Relaxed structures: P21/c NdS2(100) on Fm-3m GeTe(100)

1 cell of NdS2(100) on 2 of GeTe(100), with [010] along [011]; the film is strained by +4.6% and +4.2% in the plane and −3.0% along its normal. The learned potential PET-MAD placed the film on the substrate, for up to three pairs of terminations. DFT then relaxed up to 6 Å on each side of the interface, with the rest of the substrate held and the rest of the film rigid, and the same atoms of each slab alone.

The interface (16 Ge, 12 Nd, 24 S and 16 Te atoms), relaxed in r2SCAN+rVV10:
68
Lattice="4.2036 0 0 0 8.4071 0 0 0 60.48" pbc="T T F"
Te 0.001 4.084 7.606
Te 0.001 8.287 7.606
Ge 2.103 2.269 7.778
Ge 2.103 6.472 7.778
Ge 4.2 0.091 10.44
Ge 4.2 4.295 10.44
Te 2.103 2.001 10.559
Te 2.103 6.205 10.559
Te 0 0 13.582
Ge 2.102 2.102 13.582
Te 0 4.204 13.582
Ge 2.102 6.305 13.582
Ge 0 0 16.555
Te 2.102 2.102 16.555
Ge 0 4.204 16.555
Te 2.102 6.305 16.555
Te 0 0 19.527
Ge 2.102 2.102 19.527
Te 0 4.204 19.527
Ge 2.102 6.305 19.527
Ge 0 0 22.499
Te 2.102 2.102 22.499
Ge 0 4.204 22.499
Te 2.102 6.305 22.499
Ge 2.098 2.278 25.373
Te 4.199 4.2 25.437
Ge 2.107 6.482 25.373
Te 4.198 8.404 25.437
Ge 4.169 0.148 28.563
Te 2.09 2.108 28.566
Ge 0.025 4.352 28.563
Te 2.105 6.312 28.566
S 4.071 0.064 31.092
S 0.122 4.268 31.092
Nd 1.822 2.026 31.774
Nd 2.369 6.23 31.774
S 3.749 2.262 33.912
S 0.441 6.466 33.912
S 2.525 4.006 33.988
S 1.665 8.21 33.987
Nd 3.961 0.005 36.135
Nd 0.23 4.208 36.134
S 1.993 2.02 36.821
S 2.197 6.225 36.821
S 0.088 4.161 38.96
S 4.103 8.365 38.962
Nd 1.857 1.98 39.647
Nd 2.332 6.183 39.646
S 3.779 2.247 41.791
S 2.521 3.94 41.842
S 0.416 6.449 41.793
S 1.672 8.142 41.844
Nd 3.961 0.007 43.989
Nd 0.23 4.211 43.988
S 1.993 2.022 44.675
S 2.197 6.228 44.675
S 0.088 4.164 46.814
S 4.103 8.367 46.816
Nd 1.857 1.982 47.501
Nd 2.332 6.186 47.5
S 3.766 2.173 49.715
S 0.427 6.375 49.716
S 2.576 3.918 49.774
S 1.616 8.119 49.777
Nd 0.39 4.167 51.916
Nd 3.799 8.371 51.92
S 1.765 1.787 52.752
S 2.429 5.99 52.753

The strained slab of P21/c NdS2(100) alone (12 Nd and 24 S atoms), relaxed in r2SCAN+rVV10:
36
Lattice="4.2036 0 0 0 8.4071 0 0 0 35.84" pbc="T T F"
S 3.673 0.334 7.025
S 0.506 4.537 7.025
Nd 1.524 2.004 7.918
Nd 2.655 6.208 7.918
S 3.643 2.299 10.009
S 0.536 6.502 10.009
S 2.5 4.083 10.093
S 1.678 8.287 10.092
Nd 3.955 0.071 12.235
Nd 0.224 4.274 12.234
S 1.987 2.086 12.921
S 2.191 6.291 12.921
S 4.097 0.024 15.062
S 0.082 4.228 15.059
Nd 1.851 2.046 15.746
Nd 2.326 6.25 15.746
S 3.773 2.314 17.891
S 2.515 4.006 17.942
S 0.41 6.515 17.893
S 1.666 8.208 17.944
Nd 3.955 0.074 20.089
Nd 0.224 4.277 20.088
S 1.987 2.089 20.775
S 2.191 6.294 20.775
S 4.097 0.027 22.916
S 0.082 4.231 22.913
Nd 1.851 2.049 23.6
Nd 2.326 6.252 23.6
S 3.76 2.24 25.815
S 0.421 6.442 25.816
S 2.57 3.985 25.874
S 1.61 8.186 25.877
Nd 3.793 0.03 28.02
Nd 0.384 4.233 28.016
S 1.759 1.853 28.852
S 2.423 6.057 28.853
